Relaxed structures from a DFT study of the reaction C3H7Cl2Si* + H2 → C3H8Cl2Si + H* at a full inhibitor layer of trichloro(propyl)silane (bound by Si(nPr)Cl3 → SiC3H7Cl2* + Cl*; 2.0 per nm²) on bare Cu(111)

They can include metastable forms and reference structures, such as a clean host or a free molecule. Learned potentials proposed many of the starting structures, and made any amorphous part.

A slab (9 C, 9 Cl, 108 Cu, 21 H and 3 Si atoms), relaxed in r2SCAN+rVV10 with the first 54 atoms held:
150
Lattice="13.0813 0 0 -6.5407 11.3288 0 0 0 27.5" pbc="T T F"
Cu 2.907 0 6
Cu 7.267 0 6
Cu 11.628 0 6
Cu 0.727 1.259 6
Cu 5.087 1.259 6
Cu 9.448 1.259 6
Cu -1.454 2.518 6
Cu 2.907 2.518 6
Cu 7.267 2.518 6
Cu 0.727 3.776 6
Cu 5.087 3.776 6
Cu 9.448 3.776 6
Cu -1.454 5.035 6
Cu 2.907 5.035 6
Cu 7.267 5.035 6
Cu -3.634 6.294 6
Cu 0.727 6.294 6
Cu 5.087 6.294 6
Cu -1.454 7.553 6
Cu 2.907 7.553 6
Cu 7.267 7.553 6
Cu -3.634 8.811 6
Cu 0.727 8.811 6
Cu 5.087 8.811 6
Cu -5.814 10.07 6
Cu -1.453 10.07 6
Cu 2.907 10.07 6
Cu 1.454 0 8.055
Cu 5.814 0 8.055
Cu 10.174 0 8.055
Cu -0.727 1.259 8.055
Cu 3.634 1.259 8.055
Cu 7.994 1.259 8.055
Cu 1.454 2.518 8.055
Cu 5.814 2.518 8.055
Cu 10.174 2.518 8.055
Cu -0.727 3.776 8.055
Cu 3.634 3.776 8.055
Cu 7.994 3.776 8.055
Cu -2.907 5.035 8.055
Cu 1.454 5.035 8.055
Cu 5.814 5.035 8.055
Cu -0.727 6.294 8.055
Cu 3.634 6.294 8.055
Cu 7.994 6.294 8.055
Cu -2.907 7.553 8.055
Cu 1.454 7.553 8.055
Cu 5.814 7.553 8.055
Cu -5.087 8.811 8.055
Cu -0.727 8.811 8.055
Cu 3.634 8.811 8.055
Cu -2.907 10.07 8.055
Cu 1.454 10.07 8.055
Cu 5.814 10.07 8.055
Cu 8.716 -0.001 10.095
Cu 2.176 1.248 10.072
Cu 10.895 1.249 10.094
Cu 6.529 1.26 10.096
Cu -0.018 2.511 10.093
Cu 4.365 2.506 10.121
Cu 8.709 2.488 10.111
Cu -2.169 3.758 10.108
Cu 2.169 3.777 10.11
Cu 6.529 3.756 10.12
Cu -0.009 5.037 10.094
Cu 4.356 5.023 10.096
Cu 8.713 5.024 10.07
Cu -2.174 6.282 10.115
Cu 2.172 6.263 10.119
Cu 6.524 6.298 10.108
Cu -0.008 7.53 10.121
Cu 4.373 7.534 10.117
Cu 8.714 7.556 10.099
Cu -2.184 8.799 10.095
Cu 2.173 8.798 10.072
Cu 6.527 8.812 10.091
Cu -4.368 10.042 10.112
Cu -0.015 10.066 10.103
Cu 4.365 10.057 10.116
Cu -2.165 11.31 10.115
Cu 6.529 11.307 10.114
Cu 2.896 0.007 12.077
Cu 7.259 0.001 12.143
Cu 0.745 1.256 12.084
Cu 2.871 2.491 12.104
Cu 5.088 3.735 12.148
Cu 9.428 3.783 12.07
Cu 7.285 5.05 12.092
Cu 9.418 6.27 12.086
Cu -1.441 7.514 12.144
Cu 2.89 7.558 12.083
Cu 0.75 8.813 12.102
Cu 2.879 10.037 12.092
Cu 5.087 11.291 12.14
Cu 5.064 1.239 12.19
Cu 9.428 1.23 12.154
Cu -1.444 2.506 12.163
Cu 7.269 2.515 12.186
Cu 0.697 3.769 12.152
Cu -1.47 5.013 12.177
Cu 2.885 5.006 12.165
Cu 0.734 6.29 12.196
Cu 5.099 6.291 12.167
Cu 7.257 7.57 12.166
Cu -3.648 8.788 12.163
Cu 5.068 8.794 12.193
Cu -1.437 10.061 12.166
Cu 7.27 10.062 12.177
Cl 10.907 1.202 14.022
Cl 4.394 4.988 14.013
Cl -2.162 8.74 14.019
Si 6.922 0.841 14.24
Si 0.022 4.479 14.235
Si 6.882 8.57 14.229
Cl 7.548 2.854 14.703
Cl -2.02 4.954 14.75
Cl -5.568 10.591 14.71
H 2.105 2.209 14.828
H 8.061 5.724 14.809
Cl 0.976 6.309 14.812
H 1.425 9.278 14.798
Cl 4.881 0.959 14.858
Cl 4.834 8.659 14.85
H 8.843 0.162 15.542
H -0.258 2.471 15.567
C 0.441 3.311 15.64
C 7.73 7.676 15.643
H -4.294 7.96 15.592
C 1.236 11.254 15.634
C 1.878 2.808 15.722
H 2.576 3.649 15.706
H 6.538 5.869 15.664
C 7.592 6.16 15.703
H -0.032 9.504 15.746
C 1.034 9.745 15.714
H 7.423 0.412 16.553
H 0.175 3.864 16.551
H 7.322 8.139 16.551
C 1.736 9.158 16.934
H 2.806 9.373 16.908
H 1.419 1.123 17.01
H 3.122 1.593 17.027
C 2.102 1.975 16.978
H 8.187 4.505 16.983
C 8.242 5.594 16.96
H 9.294 5.881 17.017
H 1.609 8.076 16.985
H 1.925 2.577 17.873
H 7.743 5.976 17.854
H 1.332 9.588 17.853

A slab (9 C, 9 Cl, 108 Cu, 23 H and 3 Si atoms), relaxed in r2SCAN+rVV10 with the first 54 atoms held:
152
Lattice="13.0813 0 0 -6.5407 11.3288 0 0 0 27.5" pbc="T T F"
Cu 2.907 0 6
Cu 7.267 0 6
Cu 11.628 0 6
Cu 0.727 1.259 6
Cu 5.087 1.259 6
Cu 9.448 1.259 6
Cu -1.454 2.518 6
Cu 2.907 2.518 6
Cu 7.267 2.518 6
Cu 0.727 3.776 6
Cu 5.087 3.776 6
Cu 9.448 3.776 6
Cu -1.454 5.035 6
Cu 2.907 5.035 6
Cu 7.267 5.035 6
Cu -3.634 6.294 6
Cu 0.727 6.294 6
Cu 5.087 6.294 6
Cu -1.454 7.553 6
Cu 2.907 7.553 6
Cu 7.267 7.553 6
Cu -3.634 8.811 6
Cu 0.727 8.811 6
Cu 5.087 8.811 6
Cu -5.814 10.07 6
Cu -1.453 10.07 6
Cu 2.907 10.07 6
Cu 1.454 0 8.055
Cu 5.814 0 8.055
Cu 10.174 0 8.055
Cu -0.727 1.259 8.055
Cu 3.634 1.259 8.055
Cu 7.994 1.259 8.055
Cu 1.454 2.518 8.055
Cu 5.814 2.518 8.055
Cu 10.174 2.518 8.055
Cu -0.727 3.776 8.055
Cu 3.634 3.776 8.055
Cu 7.994 3.776 8.055
Cu -2.907 5.035 8.055
Cu 1.454 5.035 8.055
Cu 5.814 5.035 8.055
Cu -0.727 6.294 8.055
Cu 3.634 6.294 8.055
Cu 7.994 6.294 8.055
Cu -2.907 7.553 8.055
Cu 1.454 7.553 8.055
Cu 5.814 7.553 8.055
Cu -5.087 8.811 8.055
Cu -0.727 8.811 8.055
Cu 3.634 8.811 8.055
Cu -2.907 10.07 8.055
Cu 1.454 10.07 8.055
Cu 5.814 10.07 8.055
Cu 8.715 0.001 10.101
Cu 10.897 1.248 10.095
Cu 2.179 1.256 10.083
Cu 6.537 1.261 10.09
Cu -0.017 2.52 10.101
Cu 4.352 2.507 10.139
Cu 8.709 2.489 10.116
Cu -2.169 3.758 10.111
Cu 2.174 3.765 10.138
Cu 6.529 3.753 10.12
Cu -0.008 5.04 10.086
Cu 4.356 5.023 10.093
Cu 8.713 5.023 10.07
Cu -2.173 6.282 10.112
Cu 2.17 6.264 10.11
Cu 6.524 6.291 10.104
Cu -0.01 7.535 10.114
Cu 4.373 7.532 10.113
Cu 8.715 7.552 10.097
Cu -2.186 8.802 10.093
Cu 2.173 8.801 10.07
Cu 6.528 8.808 10.094
Cu -4.372 10.038 10.103
Cu -0.015 10.072 10.107
Cu 4.365 10.056 10.116
Cu -2.165 11.31 10.106
Cu 6.528 11.303 10.106
Cu 0.722 1.256 12.063
Cu 5.096 3.745 12.15
Cu 9.432 3.783 12.076
Cu 7.289 5.047 12.094
Cu 9.421 6.262 12.09
Cu -1.452 7.514 12.134
Cu 2.896 7.566 12.073
Cu 0.748 8.822 12.092
Cu 2.88 10.041 12.095
Cu -3.636 11.309 12.056
Cu 5.084 11.286 12.139
Cu 7.259 0.003 12.166
Cu 5.089 1.228 12.156
Cu 9.428 1.233 12.159
Cu -1.447 2.514 12.169
Cu 2.877 2.473 12.183
Cu 7.269 2.518 12.196
Cu 0.685 3.796 12.17
Cu -1.475 5.017 12.179
Cu 2.89 5.032 12.152
Cu 0.727 6.298 12.177
Cu 5.106 6.292 12.167
Cu 7.261 7.559 12.155
Cu -3.649 8.777 12.158
Cu 5.069 8.793 12.19
Cu -5.81 10.066 12.173
Cu -1.437 10.061 12.172
H 2.451 2.418 13.944
Cl 10.918 1.206 14.014
H 3.225 2.335 13.997
Cl 4.35 5.01 14.026
Cl -2.157 8.723 14.016
Si 0.153 4.729 14.237
Si 6.93 8.467 14.237
Si 6.958 0.81 14.29
Cl 7.454 2.873 14.698
Cl 0.902 6.709 14.666
Cl -5.486 10.48 14.685
H 8.126 5.638 14.834
H 1.86 9.413 14.803
Cl -1.878 4.924 14.872
Cl 4.889 8.617 14.857
Cl 4.971 0.753 15.045
H 0.611 1.818 15.025
H 2.036 3.92 15.54
H 8.963 0.349 15.596
H -4.255 7.876 15.617
H 0.324 9.438 15.648
C 0.952 3.847 15.69
H 6.592 5.769 15.67
C 7.643 6.069 15.721
C 7.771 7.585 15.662
C 1.357 9.799 15.701
C 1.391 11.32 15.666
C 0.525 2.407 15.946
H -0.538 2.383 16.204
H 7.509 0.411 16.588
H 0.724 4.475 16.56
H 7.353 8.048 16.565
H 2.406 1.71 16.773
H 2.07 8.158 16.939
C 2.036 9.249 16.95
H 8.238 4.418 17.007
C 8.284 5.508 16.985
H 3.06 9.618 17.028
C 1.349 1.759 17.051
H 9.333 5.803 17.053
H 1.009 0.742 17.255
H 1.498 9.562 17.848
H 7.773 5.885 17.874
H 1.277 2.333 17.977

A slab (9 C, 9 Cl, 108 Cu, 23 H and 3 Si atoms), relaxed in r2SCAN+rVV10 with the first 54 atoms held:
152
Lattice="13.0813 0 0 -6.5407 11.3288 0 0 0 27.5" pbc="T T F"
Cu 2.907 0 6
Cu 7.267 0 6
Cu 11.628 0 6
Cu 0.727 1.259 6
Cu 5.087 1.259 6
Cu 9.448 1.259 6
Cu -1.454 2.518 6
Cu 2.907 2.518 6
Cu 7.267 2.518 6
Cu 0.727 3.776 6
Cu 5.087 3.776 6
Cu 9.448 3.776 6
Cu -1.454 5.035 6
Cu 2.907 5.035 6
Cu 7.267 5.035 6
Cu -3.634 6.294 6
Cu 0.727 6.294 6
Cu 5.087 6.294 6
Cu -1.454 7.553 6
Cu 2.907 7.553 6
Cu 7.267 7.553 6
Cu -3.634 8.811 6
Cu 0.727 8.811 6
Cu 5.087 8.811 6
Cu -5.814 10.07 6
Cu -1.453 10.07 6
Cu 2.907 10.07 6
Cu 1.454 0 8.055
Cu 5.814 0 8.055
Cu 10.174 0 8.055
Cu -0.727 1.259 8.055
Cu 3.634 1.259 8.055
Cu 7.994 1.259 8.055
Cu 1.454 2.518 8.055
Cu 5.814 2.518 8.055
Cu 10.174 2.518 8.055
Cu -0.727 3.776 8.055
Cu 3.634 3.776 8.055
Cu 7.994 3.776 8.055
Cu -2.907 5.035 8.055
Cu 1.454 5.035 8.055
Cu 5.814 5.035 8.055
Cu -0.727 6.294 8.055
Cu 3.634 6.294 8.055
Cu 7.994 6.294 8.055
Cu -2.907 7.553 8.055
Cu 1.454 7.553 8.055
Cu 5.814 7.553 8.055
Cu -5.087 8.811 8.055
Cu -0.727 8.811 8.055
Cu 3.634 8.811 8.055
Cu -2.907 10.07 8.055
Cu 1.454 10.07 8.055
Cu 5.814 10.07 8.055
Cu 8.715 0.001 10.101
Cu 10.896 1.249 10.095
Cu 2.182 1.256 10.081
Cu 6.538 1.262 10.09
Cu -0.018 2.514 10.089
Cu 4.354 2.507 10.14
Cu 8.709 2.488 10.117
Cu 2.173 3.765 10.139
Cu 6.53 3.754 10.121
Cu 10.909 3.758 10.103
Cu -0.006 5.042 10.078
Cu 4.357 5.023 10.094
Cu 8.714 5.024 10.07
Cu -2.174 6.284 10.111
Cu 2.17 6.264 10.116
Cu 6.525 6.295 10.108
Cu -0.009 7.533 10.12
Cu 4.371 7.534 10.117
Cu 8.714 7.554 10.099
Cu -2.185 8.802 10.096
Cu 2.172 8.801 10.071
Cu 6.524 8.807 10.09
Cu -4.371 10.039 10.102
Cu -0.014 10.069 10.106
Cu 4.364 10.056 10.118
Cu -2.163 11.31 10.107
Cu 6.526 11.301 10.102
Cu 0.724 1.245 12.051
Cu 0.677 3.79 12.144
Cu 9.428 3.785 12.074
Cu 7.288 5.054 12.094
Cu 9.423 6.268 12.087
Cu -1.443 7.516 12.139
Cu 2.89 7.565 12.082
Cu 0.751 8.814 12.102
Cu 2.878 10.041 12.095
Cu -3.633 11.311 12.058
Cu 5.084 11.292 12.141
Cu 7.259 0.002 12.158
Cu 5.091 1.231 12.159
Cu 9.433 1.232 12.161
Cu -1.448 2.517 12.16
Cu 2.873 2.479 12.184
Cu 7.272 2.52 12.2
Cu 5.102 3.746 12.15
Cu -1.466 5.015 12.16
Cu 2.884 5.031 12.156
Cu 0.729 6.295 12.199
Cu 5.104 6.299 12.164
Cu 7.262 7.572 12.166
Cu -3.647 8.782 12.163
Cu 5.068 8.799 12.197
Cu -5.81 10.061 12.167
Cu -1.433 10.064 12.172
Cl 10.95 1.235 14.024
H 3.208 2.264 13.987
H 2.475 2.532 13.952
Cl 4.37 5.016 14.014
Cl -2.152 8.726 14.015
Si -0.116 4.522 14.227
Si 6.919 8.586 14.23
Si 6.951 0.763 14.29
Cl 7.518 2.803 14.719
Cl -5.498 10.595 14.723
Cl -2.139 4.98 14.8
H 7.895 5.671 14.849
Cl 0.84 6.342 14.818
Cl 4.872 8.703 14.85
H 1.672 9.239 14.77
H 0.575 2.303 14.994
Cl 4.98 0.761 15.082
H 8.975 0.139 15.5
C 0.396 3.244 15.527
C 7.74 7.665 15.642
H -4.267 7.863 15.561
C 1.381 11.194 15.621
H 6.404 5.964 15.721
C 7.479 6.166 15.738
H 0.169 9.397 15.66
C 1.227 9.678 15.676
H 2.443 3.919 15.793
H -0.488 3.061 16.147
C 1.599 3.592 16.407
H 7.39 8.177 16.548
H 7.581 0.32 16.561
H 2.312 1.557 16.639
H 1.847 8.007 16.926
C 1.897 9.097 16.916
H 1.348 4.446 17.043
C 8.095 5.575 17
H 9.17 5.767 17.038
H 2.949 9.387 16.962
H 7.943 4.496 17.051
C 2.018 2.404 17.264
H 1.41 9.465 17.822
H 1.197 2.071 17.903
H 2.866 2.658 17.902
H 7.646 6.021 17.891

A slab (9 C, 9 Cl, 108 Cu, 21 H and 3 Si atoms), relaxed in r2SCAN+rVV10 with the first 54 atoms held:
150
Lattice="13.0813 0 0 -6.5407 11.3288 0 0 0 27.5" pbc="T T F"
Cu 2.907 0 6
Cu 7.267 0 6
Cu 11.628 0 6
Cu 0.727 1.259 6
Cu 5.087 1.259 6
Cu 9.448 1.259 6
Cu -1.454 2.518 6
Cu 2.907 2.518 6
Cu 7.267 2.518 6
Cu 0.727 3.776 6
Cu 5.087 3.776 6
Cu 9.448 3.776 6
Cu -1.454 5.035 6
Cu 2.907 5.035 6
Cu 7.267 5.035 6
Cu -3.634 6.294 6
Cu 0.727 6.294 6
Cu 5.087 6.294 6
Cu -1.454 7.553 6
Cu 2.907 7.553 6
Cu 7.267 7.553 6
Cu -3.634 8.811 6
Cu 0.727 8.811 6
Cu 5.087 8.811 6
Cu -5.814 10.07 6
Cu -1.453 10.07 6
Cu 2.907 10.07 6
Cu 1.454 0 8.055
Cu 5.814 0 8.055
Cu 10.174 0 8.055
Cu -0.727 1.259 8.055
Cu 3.634 1.259 8.055
Cu 7.994 1.259 8.055
Cu 1.454 2.518 8.055
Cu 5.814 2.518 8.055
Cu 10.174 2.518 8.055
Cu -0.727 3.776 8.055
Cu 3.634 3.776 8.055
Cu 7.994 3.776 8.055
Cu -2.907 5.035 8.055
Cu 1.454 5.035 8.055
Cu 5.814 5.035 8.055
Cu -0.727 6.294 8.055
Cu 3.634 6.294 8.055
Cu 7.994 6.294 8.055
Cu -2.907 7.553 8.055
Cu 1.454 7.553 8.055
Cu 5.814 7.553 8.055
Cu -5.087 8.811 8.055
Cu -0.727 8.811 8.055
Cu 3.634 8.811 8.055
Cu -2.907 10.07 8.055
Cu 1.454 10.07 8.055
Cu 5.814 10.07 8.055
Cu 2.176 1.248 10.072
Cu 10.895 1.249 10.093
Cu 6.529 1.26 10.096
Cu -0.019 2.511 10.094
Cu 4.364 2.505 10.122
Cu 8.709 2.488 10.112
Cu -2.169 3.758 10.109
Cu 2.171 3.777 10.11
Cu 6.529 3.756 10.12
Cu -0.009 5.037 10.093
Cu 4.356 5.024 10.095
Cu 8.713 5.024 10.07
Cu -2.175 6.282 10.115
Cu 2.171 6.263 10.119
Cu 6.524 6.297 10.108
Cu -0.008 7.53 10.121
Cu 4.372 7.535 10.117
Cu 8.714 7.556 10.1
Cu -2.185 8.799 10.095
Cu 2.174 8.798 10.071
Cu 6.527 8.812 10.091
Cu -4.368 10.042 10.112
Cu -0.015 10.066 10.103
Cu 4.365 10.057 10.116
Cu -2.165 11.309 10.114
Cu 2.175 11.327 10.096
Cu 6.529 11.308 10.113
Cu 2.897 0.008 12.078
Cu 7.258 0.001 12.142
Cu 0.745 1.257 12.083
Cu 2.871 2.491 12.106
Cu 5.087 3.736 12.148
Cu 9.429 3.783 12.07
Cu 7.285 5.051 12.093
Cu 9.418 6.27 12.087
Cu -1.442 7.514 12.143
Cu 2.89 7.557 12.083
Cu 0.75 8.812 12.1
Cu 2.878 10.037 12.092
Cu 5.086 11.291 12.139
Cu 5.065 1.239 12.189
Cu 9.427 1.229 12.155
Cu -1.445 2.505 12.162
Cu 7.268 2.516 12.189
Cu 0.698 3.77 12.151
Cu -1.468 5.014 12.178
Cu 2.885 5.007 12.167
Cu 0.734 6.289 12.198
Cu 5.1 6.292 12.168
Cu 7.257 7.57 12.166
Cu -3.647 8.788 12.163
Cu 5.068 8.794 12.191
Cu -1.436 10.061 12.166
Cu 7.27 10.063 12.176
Cl 10.903 1.206 14.023
Cl 4.392 4.99 14.013
Cl -2.158 8.738 14.02
Si 6.92 0.837 14.24
Si 0.02 4.494 14.231
Si 6.887 8.569 14.23
Cl 7.522 2.857 14.705
Cl -2.029 4.939 14.745
Cl -5.561 10.593 14.702
H 2.225 2.371 14.842
H 8.058 5.724 14.809
Cl 0.952 6.331 14.819
H 1.636 9.339 14.757
Cl 4.878 0.937 14.855
Cl 4.841 8.659 14.854
H -0.188 2.442 15.51
H 8.831 0.254 15.601
C 0.455 3.322 15.628
C 7.737 7.678 15.644
H -4.287 7.96 15.59
H 0.116 9.412 15.626
C 1.243 11.263 15.639
H 6.542 5.873 15.676
C 7.597 6.162 15.706
C 1.159 9.741 15.663
C 1.917 2.908 15.75
H 2.555 3.795 15.805
H 0.125 3.835 16.54
H 7.356 0.36 16.556
H 7.331 8.143 16.552
H 1.551 1.119 16.924
H 1.834 8.081 16.899
C 1.842 9.172 16.902
C 2.149 2.032 16.975
H 8.204 4.506 16.98
C 8.256 5.596 16.958
H 9.309 5.884 17.008
H 2.881 9.502 16.958
H 3.197 1.745 17.064
H 1.336 9.51 17.809
H 1.867 2.565 17.887
H 7.764 5.975 17.856

A slab (6 C, 7 Cl, 108 Cu, 15 H and 2 Si atoms), relaxed in r2SCAN+rVV10 with the first 54 atoms held:
138
Lattice="13.0813 0 0 -6.5407 11.3288 0 0 0 27.5" pbc="T T F"
Cu 2.907 0 6
Cu 7.267 0 6
Cu 11.628 0 6
Cu 0.727 1.259 6
Cu 5.087 1.259 6
Cu 9.448 1.259 6
Cu -1.454 2.518 6
Cu 2.907 2.518 6
Cu 7.267 2.518 6
Cu 0.727 3.776 6
Cu 5.087 3.776 6
Cu 9.448 3.776 6
Cu -1.454 5.035 6
Cu 2.907 5.035 6
Cu 7.267 5.035 6
Cu -3.634 6.294 6
Cu 0.727 6.294 6
Cu 5.087 6.294 6
Cu -1.454 7.553 6
Cu 2.907 7.553 6
Cu 7.267 7.553 6
Cu -3.634 8.811 6
Cu 0.727 8.811 6
Cu 5.087 8.811 6
Cu -5.814 10.07 6
Cu -1.453 10.07 6
Cu 2.907 10.07 6
Cu 1.454 0 8.055
Cu 5.814 0 8.055
Cu 10.174 0 8.055
Cu -0.727 1.259 8.055
Cu 3.634 1.259 8.055
Cu 7.994 1.259 8.055
Cu 1.454 2.518 8.055
Cu 5.814 2.518 8.055
Cu 10.174 2.518 8.055
Cu -0.727 3.776 8.055
Cu 3.634 3.776 8.055
Cu 7.994 3.776 8.055
Cu -2.907 5.035 8.055
Cu 1.454 5.035 8.055
Cu 5.814 5.035 8.055
Cu -0.727 6.294 8.055
Cu 3.634 6.294 8.055
Cu 7.994 6.294 8.055
Cu -2.907 7.553 8.055
Cu 1.454 7.553 8.055
Cu 5.814 7.553 8.055
Cu -5.087 8.811 8.055
Cu -0.727 8.811 8.055
Cu 3.634 8.811 8.055
Cu -2.907 10.07 8.055
Cu 1.454 10.07 8.055
Cu 5.814 10.07 8.055
Cu 2.176 1.245 10.043
Cu 8.72 0 10.1
Cu 10.897 1.249 10.098
Cu 6.532 1.261 10.092
Cu -0.016 2.501 10.106
Cu 4.359 2.498 10.131
Cu 8.714 2.492 10.124
Cu 2.186 3.769 10.104
Cu 6.532 3.753 10.122
Cu 10.903 3.754 10.096
Cu -0.006 5.026 10.075
Cu 4.355 5.022 10.101
Cu 8.713 5.024 10.073
Cu -2.183 6.295 10.098
Cu 2.181 6.27 10.097
Cu 6.521 6.29 10.107
Cu -0.019 7.545 10.104
Cu 4.367 7.532 10.123
Cu 8.709 7.552 10.102
Cu -2.187 8.797 10.105
Cu 2.172 8.802 10.075
Cu 6.527 8.813 10.093
Cu -4.369 10.053 10.129
Cu -0.015 10.064 10.104
Cu 4.368 10.059 10.12
Cu -2.174 11.308 10.125
Cu 6.539 11.317 10.135
Cu 2.888 0.028 12.119
Cu 0.749 1.279 12.129
Cu 2.88 2.503 12.129
Cu 5.093 3.734 12.148
Cu 0.701 3.8 12.108
Cu 9.454 3.797 12.096
Cu -1.457 5.025 12.115
Cu 7.293 5.04 12.097
Cu 0.715 6.281 12.115
Cu 9.433 6.264 12.099
Cu 2.868 7.545 12.098
Cu 0.742 8.795 12.116
Cu 2.881 10.032 12.095
Cu 0.723 11.316 12.133
Cu 5.086 11.297 12.15
Cu 5.108 1.229 12.188
Cu 9.437 1.229 12.164
Cu -1.439 2.547 12.173
Cu 7.284 2.516 12.195
Cu 2.856 5.03 12.172
Cu 5.093 6.273 12.177
Cu -1.434 7.492 12.173
Cu 7.244 7.552 12.154
Cu -3.66 8.79 12.155
Cu 5.055 8.783 12.189
Cu 7.25 10.043 12.195
Cu -1.446 10.052 12.166
H 2.174 1.313 13.091
Cl 10.951 1.257 14.018
Cl 4.323 4.914 14.017
Cl -2.227 8.715 14.016
Si 6.885 0.766 14.245
Si 6.822 8.437 14.244
H 8.227 5.707 14.605
Cl 7.576 2.742 14.732
H 1.065 9.116 14.663
Cl -5.701 10.45 14.744
Cl 4.77 8.475 14.847
Cl 4.872 0.917 14.903
H 2.285 11.19 15.389
H 6.809 5.577 15.628
C 7.809 6.018 15.575
C 7.724 7.537 15.62
H -4.348 7.965 15.613
C 0.828 9.598 15.626
C 1.208 11.074 15.561
H -0.252 9.498 15.755
H 7.522 0.242 16.513
H 7.247 7.876 16.548
H -3.387 5.904 16.63
H 2.633 8.96 16.647
H 8.776 4.397 16.661
C 8.689 5.483 16.699
C 1.551 8.866 16.749
H 1.301 7.804 16.752
H 8.281 5.755 17.675
H 1.273 9.28 17.721

A molecule (3 C, 2 Cl, 8 H and 1 Si atoms), relaxed in r2SCAN+rVV10:
14
pbc="F F F"
Si -1.143 1.19 -1.321
C 1.145 -1.249 1.248
C 0.802 -0.333 0.081
C -0.666 0.11 0.104
H 0.532 -2.153 1.23
H 0.967 -0.747 2.202
H 2.193 -1.553 1.22
H 1.448 0.549 0.103
H 1.017 -0.846 -0.862
H -0.891 0.647 1.032
H -1.328 -0.763 0.088
Cl -0.014 2.902 -1.31
Cl -3.123 1.702 -1.183
H -0.939 0.544 -2.633

A slab (6 C, 7 Cl, 108 Cu, 15 H and 2 Si atoms), relaxed in r2SCAN+rVV10 with the first 54 atoms held:
138
Lattice="13.0813 0 0 -6.5407 11.3288 0 0 0 27.5" pbc="T T F"
Cu 2.907 0 6
Cu 7.267 0 6
Cu 11.628 0 6
Cu 0.727 1.259 6
Cu 5.087 1.259 6
Cu 9.448 1.259 6
Cu -1.454 2.518 6
Cu 2.907 2.518 6
Cu 7.267 2.518 6
Cu 0.727 3.776 6
Cu 5.087 3.776 6
Cu 9.448 3.776 6
Cu -1.454 5.035 6
Cu 2.907 5.035 6
Cu 7.267 5.035 6
Cu -3.634 6.294 6
Cu 0.727 6.294 6
Cu 5.087 6.294 6
Cu -1.454 7.552 6
Cu 2.907 7.552 6
Cu 7.267 7.552 6
Cu -3.634 8.811 6
Cu 0.727 8.811 6
Cu 5.087 8.811 6
Cu -5.814 10.07 6
Cu -1.454 10.07 6
Cu 2.907 10.07 6
Cu 1.454 0 8.056
Cu 5.814 0 8.056
Cu 10.174 0 8.056
Cu -0.727 1.259 8.056
Cu 3.634 1.259 8.056
Cu 7.994 1.259 8.056
Cu 1.454 2.518 8.056
Cu 5.814 2.518 8.056
Cu 10.174 2.518 8.056
Cu -0.727 3.776 8.056
Cu 3.634 3.776 8.056
Cu 7.994 3.776 8.056
Cu -2.907 5.035 8.056
Cu 1.454 5.035 8.056
Cu 5.814 5.035 8.056
Cu -0.727 6.294 8.056
Cu 3.634 6.294 8.056
Cu 7.994 6.294 8.056
Cu -2.907 7.552 8.056
Cu 1.454 7.552 8.056
Cu 5.814 7.552 8.056
Cu -5.087 8.811 8.056
Cu -0.727 8.811 8.056
Cu 3.634 8.811 8.056
Cu -2.907 10.07 8.056
Cu 1.454 10.07 8.056
Cu 5.814 10.07 8.056
Cu 8.717 0.002 10.102
Cu 2.176 1.242 10.064
Cu 10.894 1.249 10.096
Cu 6.53 1.264 10.092
Cu -0.025 2.503 10.091
Cu 4.35 2.5 10.146
Cu 8.71 2.493 10.126
Cu 2.186 3.776 10.091
Cu 6.528 3.756 10.123
Cu 10.902 3.753 10.097
Cu 0.004 5.006 10.099
Cu 4.356 5.022 10.102
Cu 8.713 5.023 10.074
Cu -2.181 6.294 10.096
Cu 2.182 6.269 10.098
Cu 6.522 6.293 10.111
Cu -0.019 7.542 10.1
Cu 4.368 7.535 10.126
Cu 8.711 7.549 10.103
Cu -2.185 8.795 10.105
Cu 2.172 8.799 10.074
Cu 6.524 8.814 10.092
Cu -4.372 10.039 10.11
Cu -0.012 10.063 10.106
Cu 4.367 10.06 10.12
Cu -2.161 11.308 10.112
Cu 6.54 11.324 10.142
Cu 0.743 1.269 12.139
Cu 2.88 2.493 12.145
Cu 9.443 3.799 12.098
Cu -1.453 5.02 12.112
Cu 7.291 5.048 12.099
Cu 0.716 6.273 12.11
Cu 9.437 6.258 12.101
Cu 2.871 7.553 12.099
Cu 0.744 8.79 12.113
Cu 2.872 10.037 12.094
Cu -3.632 11.318 12.061
Cu 0.709 11.326 12.136
Cu 5.079 11.3 12.148
Cu 5.075 1.232 12.196
Cu 9.424 1.229 12.167
Cu -1.468 2.546 12.163
Cu 7.271 2.518 12.196
Cu 5.087 3.743 12.155
Cu 0.716 3.772 12.161
Cu 2.868 5.049 12.163
Cu 5.099 6.286 12.179
Cu -1.432 7.489 12.171
Cu 7.252 7.565 12.156
Cu -3.652 8.775 12.155
Cu 5.059 8.794 12.194
Cu -1.435 10.046 12.167
Cu 7.268 10.065 12.184
H 1.449 2.511 13.103
Cl 10.942 1.256 14.017
Cl 4.323 4.956 14.02
Cl -2.21 8.729 14.017
Si 6.832 0.818 14.233
Si 6.877 8.534 14.225
Cl 7.522 2.791 14.734
H 8.105 5.728 14.697
H 1.043 9.178 14.663
Cl -5.582 10.555 14.691
Cl 4.831 8.624 14.842
Cl 4.805 0.967 14.875
H 2.225 11.278 15.399
C 7.687 6.113 15.639
C 7.742 7.635 15.625
H -4.298 7.974 15.589
C 0.805 9.653 15.628
C 1.149 11.137 15.562
H 6.649 5.768 15.674
H -0.271 9.528 15.768
H 7.445 0.303 16.511
H 7.308 8.05 16.543
H 2.634 9.049 16.628
H 1.325 7.869 16.747
C 1.555 8.936 16.743
H 8.444 4.455 16.829
C 8.474 5.545 16.814
H 9.521 5.853 16.762
H 1.28 9.343 17.719
H 8.069 5.905 17.762
